Relaxed structures from a DFT study of SiHF adsorbed on Si/Ti-terminated C54-TiSi2(131) (axes a < b < c)

They can include metastable forms and reference structures, such as a clean host or a free molecule. Learned potentials proposed many of the starting structures, and made any amorphous part.

A slab (FHSi49Ti24), relaxed in rev-vdW-DF2 with the first 36 atoms held:
75
Lattice="11.2998 0 0 -0.3276 9.7828 0 0 0 22.5" pbc="T T F"
Ti 2.534 0.134 6.02
Si -0.004 1.211 6
Si 8.731 2.317 6.04
Ti 6.192 3.394 6.02
Si 3.653 4.472 6
Si 1.088 5.578 6.04
Ti 9.849 6.655 6.02
Si 7.311 7.733 6
Si 4.746 8.839 6.04
Si 6.667 0.95 6.576
Si 4.103 2.057 6.615
Ti 1.564 3.134 6.596
Si 10.325 4.211 6.576
Si 7.76 5.317 6.615
Ti 5.221 6.395 6.596
Si 2.682 7.472 6.576
Si 0.117 8.578 6.615
Ti 8.879 9.656 6.596
Si 4.083 0.167 8.302
Si 1.518 1.274 8.342
Ti 10.279 2.351 8.322
Si 7.74 3.428 8.302
Si 5.175 4.535 8.342
Ti 2.636 5.612 8.322
Si 0.098 6.689 8.302
Si 8.832 7.796 8.342
Ti 6.294 8.873 8.322
Si 8.189 1.013 8.918
Ti 5.651 2.09 8.898
Si 3.112 3.168 8.878
Si 0.547 4.274 8.918
Ti 9.308 5.351 8.898
Si 6.769 6.428 8.878
Si 4.204 7.535 8.918
Ti 1.666 8.612 8.898
Si 10.427 9.69 8.878
Si 0.522 2.37 10.6
Si 9.29 3.485 10.619
Si 4.148 5.659 10.589
Si 7.833 8.914 10.621
Si 5.598 0.272 10.698
Ti 3.046 1.329 10.677
Ti 6.703 4.612 10.75
Si 1.605 6.782 10.682
Ti 10.372 7.849 10.655
Ti 9.729 1.038 11.231
Si 7.233 2.159 11.196
Ti 2.086 4.291 11.188
Si 10.889 5.394 11.184
Ti 5.747 7.567 11.209
Si 3.241 8.677 11.174
Si 4.597 3.261 11.278
Si 8.291 6.53 11.315
Si 0.617 9.781 11.281
Ti 7.125 0.312 12.908
Ti 10.823 3.489 12.856
Si 8.463 4.456 12.908
Si 5.449 5.724 12.941
Ti 3.106 6.807 12.878
Si 0.688 7.79 12.853
Si 4.676 1.3 12.955
Si 1.968 2.446 12.95
Si 9.307 8.979 12.995
Ti 6.214 3.337 13.423
Si 11.258 1.022 13.514
Si 3.538 4.305 13.515
Si 1.119 5.302 13.493
Si 7.21 7.675 13.468
Si 4.706 8.655 13.507
Ti 2.211 9.774 13.454
Si 8.78 2.088 13.598
Ti 9.875 6.508 13.674
Si 7.235 5.589 14.605
F 10.012 6.648 15.467
H 7.334 5.643 16.1

A slab (FHSi49Ti24), relaxed in rev-vdW-DF2 with the first 36 atoms held:
75
Lattice="11.2998 0 0 -0.3276 9.7828 0 0 0 22.5" pbc="T T F"
Ti 2.534 0.134 6.02
Si -0.004 1.211 6
Si 8.731 2.317 6.04
Ti 6.192 3.394 6.02
Si 3.653 4.472 6
Si 1.088 5.578 6.04
Ti 9.849 6.655 6.02
Si 7.311 7.733 6
Si 4.746 8.839 6.04
Si 6.667 0.95 6.576
Si 4.103 2.057 6.615
Ti 1.564 3.134 6.596
Si 10.325 4.211 6.576
Si 7.76 5.317 6.615
Ti 5.221 6.395 6.596
Si 2.682 7.472 6.576
Si 0.117 8.578 6.615
Ti 8.879 9.656 6.596
Si 4.083 0.167 8.302
Si 1.518 1.274 8.342
Ti 10.279 2.351 8.322
Si 7.74 3.428 8.302
Si 5.175 4.535 8.342
Ti 2.636 5.612 8.322
Si 0.098 6.689 8.302
Si 8.832 7.796 8.342
Ti 6.294 8.873 8.322
Si 8.189 1.013 8.918
Ti 5.651 2.09 8.898
Si 3.112 3.168 8.878
Si 0.547 4.274 8.918
Ti 9.308 5.351 8.898
Si 6.769 6.428 8.878
Si 4.204 7.535 8.918
Ti 1.666 8.612 8.898
Si 10.427 9.69 8.878
Si 5.641 0.218 10.607
Si 0.489 2.397 10.594
Si 4.171 5.653 10.619
Si 7.848 8.889 10.602
Ti 3.037 1.338 10.715
Si 9.244 3.53 10.689
Ti 6.7 4.591 10.68
Si 1.613 6.789 10.697
Ti 10.363 7.846 10.675
Ti 9.717 1.045 11.221
Si 7.228 2.145 11.173
Ti 2.091 4.303 11.219
Si 10.882 5.41 11.175
Ti 5.748 7.558 11.217
Si 3.247 8.678 11.202
Si 0.926 0.01 11.285
Si 4.613 3.261 11.299
Si 8.273 6.511 11.283
Ti 7.172 0.242 12.851
Si 4.805 1.176 12.861
Ti 10.76 3.553 12.877
Ti 3.146 6.817 12.905
Si 0.698 7.838 12.922
Si 1.815 2.49 12.964
Si 8.318 4.541 12.951
Si 5.664 5.729 12.992
Si 9.308 8.964 12.954
Ti 6.181 3.234 13.444
Ti 2.569 0.086 13.504
Si 11.181 1.071 13.529
Si 8.699 2.131 13.52
Si 3.629 4.391 13.474
Si 1.073 5.383 13.501
Ti 9.871 6.517 13.461
Si 7.279 7.564 13.506
Si 4.807 8.601 13.576
Si 3.6 2.206 14.627
H 2.972 0.764 15.212
F 3.992 2.607 16.158

A slab (FHSi49Ti24), relaxed in rev-vdW-DF2 with the first 36 atoms held:
75
Lattice="11.2998 0 0 -0.3276 9.7828 0 0 0 22.5" pbc="T T F"
Ti 2.534 0.134 6.02
Si -0.004 1.211 6
Si 8.731 2.317 6.04
Ti 6.192 3.394 6.02
Si 3.653 4.472 6
Si 1.088 5.578 6.04
Ti 9.849 6.655 6.02
Si 7.311 7.733 6
Si 4.746 8.839 6.04
Si 6.667 0.95 6.576
Si 4.103 2.057 6.615
Ti 1.564 3.134 6.596
Si 10.325 4.211 6.576
Si 7.76 5.317 6.615
Ti 5.221 6.395 6.596
Si 2.682 7.472 6.576
Si 0.117 8.578 6.615
Ti 8.879 9.656 6.596
Si 4.083 0.167 8.302
Si 1.518 1.274 8.342
Ti 10.279 2.351 8.322
Si 7.74 3.428 8.302
Si 5.175 4.535 8.342
Ti 2.636 5.612 8.322
Si 0.098 6.689 8.302
Si 8.832 7.796 8.342
Ti 6.294 8.873 8.322
Si 8.189 1.013 8.918
Ti 5.651 2.09 8.898
Si 3.112 3.168 8.878
Si 0.547 4.274 8.918
Ti 9.308 5.351 8.898
Si 6.769 6.428 8.878
Si 4.204 7.535 8.918
Ti 1.666 8.612 8.898
Si 10.427 9.69 8.878
Si 5.642 0.216 10.603
Si 0.498 2.395 10.607
Si 4.168 5.657 10.624
Si 7.843 8.893 10.602
Ti 3.042 1.342 10.723
Si 9.248 3.523 10.686
Ti 6.704 4.588 10.671
Si 1.608 6.794 10.701
Ti 10.359 7.854 10.682
Ti 9.722 1.041 11.207
Si 7.226 2.139 11.172
Ti 2.084 4.304 11.234
Si 10.879 5.414 11.175
Ti 5.744 7.558 11.231
Si 3.244 8.679 11.186
Si 0.94 0.006 11.285
Si 4.621 3.264 11.301
Si 8.261 6.52 11.279
Ti 7.167 0.245 12.85
Si 4.775 1.172 12.813
Ti 10.766 3.551 12.886
Si 8.318 4.535 12.891
Ti 3.14 6.855 12.906
Si 1.864 2.459 12.962
Si 5.652 5.722 13.018
Si 0.688 7.844 12.957
Si 9.301 8.979 12.961
Ti 2.576 0.071 13.44
Si 11.197 1.065 13.522
Si 8.732 2.099 13.504
Ti 6.194 3.203 13.538
Si 3.566 4.461 13.485
Si 1.038 5.424 13.496
Ti 9.853 6.522 13.456
Si 7.281 7.556 13.5
Si 4.81 8.616 13.599
Si 3.928 2.448 14.634
H 5.447 2.743 15.238
F 3.351 2.074 16.11

A slab (FHSi49Ti24), relaxed in rev-vdW-DF2 with the first 36 atoms held:
75
Lattice="11.2998 0 0 -0.3276 9.7828 0 0 0 22.5" pbc="T T F"
Ti 2.534 0.134 6.02
Si -0.004 1.211 6
Si 8.731 2.317 6.04
Ti 6.192 3.394 6.02
Si 3.653 4.472 6
Si 1.088 5.578 6.04
Ti 9.849 6.655 6.02
Si 7.311 7.733 6
Si 4.746 8.839 6.04
Si 6.667 0.95 6.576
Si 4.103 2.057 6.615
Ti 1.564 3.134 6.596
Si 10.325 4.211 6.576
Si 7.76 5.317 6.615
Ti 5.221 6.395 6.596
Si 2.682 7.472 6.576
Si 0.117 8.578 6.615
Ti 8.879 9.656 6.596
Si 4.083 0.167 8.302
Si 1.518 1.274 8.342
Ti 10.279 2.351 8.322
Si 7.74 3.428 8.302
Si 5.175 4.535 8.342
Ti 2.636 5.612 8.322
Si 0.098 6.689 8.302
Si 8.832 7.796 8.342
Ti 6.294 8.873 8.322
Si 8.189 1.013 8.918
Ti 5.651 2.09 8.898
Si 3.112 3.168 8.878
Si 0.547 4.274 8.918
Ti 9.308 5.351 8.898
Si 6.769 6.428 8.878
Si 4.204 7.535 8.918
Ti 1.666 8.612 8.898
Si 10.427 9.69 8.878
Si 0.518 2.395 10.629
Si 4.183 5.636 10.628
Si 7.828 8.905 10.618
Si 5.605 0.252 10.677
Ti 3.047 1.325 10.68
Si 9.262 3.515 10.681
Ti 6.717 4.576 10.657
Si 1.616 6.779 10.673
Ti 10.354 7.852 10.659
Ti 9.725 1.038 11.199
Si 7.227 2.14 11.179
Si 10.887 5.41 11.185
Ti 5.746 7.557 11.214
Si 3.219 8.677 11.206
Si 0.947 0.006 11.263
Si 4.62 3.246 11.287
Ti 2.086 4.3 11.251
Si 8.266 6.518 11.268
Ti 7.153 0.277 12.884
Si 4.666 1.252 12.925
Ti 10.794 3.54 12.896
Si 8.334 4.537 12.893
Ti 3.15 6.787 12.892
Si 0.651 7.839 12.856
Si 1.969 2.449 12.974
Si 5.661 5.708 12.954
Si 9.314 8.997 12.969
Ti 6.213 3.239 13.445
Ti 9.853 6.531 13.441
Ti 2.515 0.002 13.549
Si 11.233 1.062 13.475
Si 8.75 2.11 13.525
Si 3.708 4.265 13.477
Si 1.02 5.444 13.491
Si 7.328 7.546 13.453
Si 4.884 8.587 13.497
Si 3.366 7.639 15.165
F 2.482 9.182 15.498
H 3.972 7.562 16.539
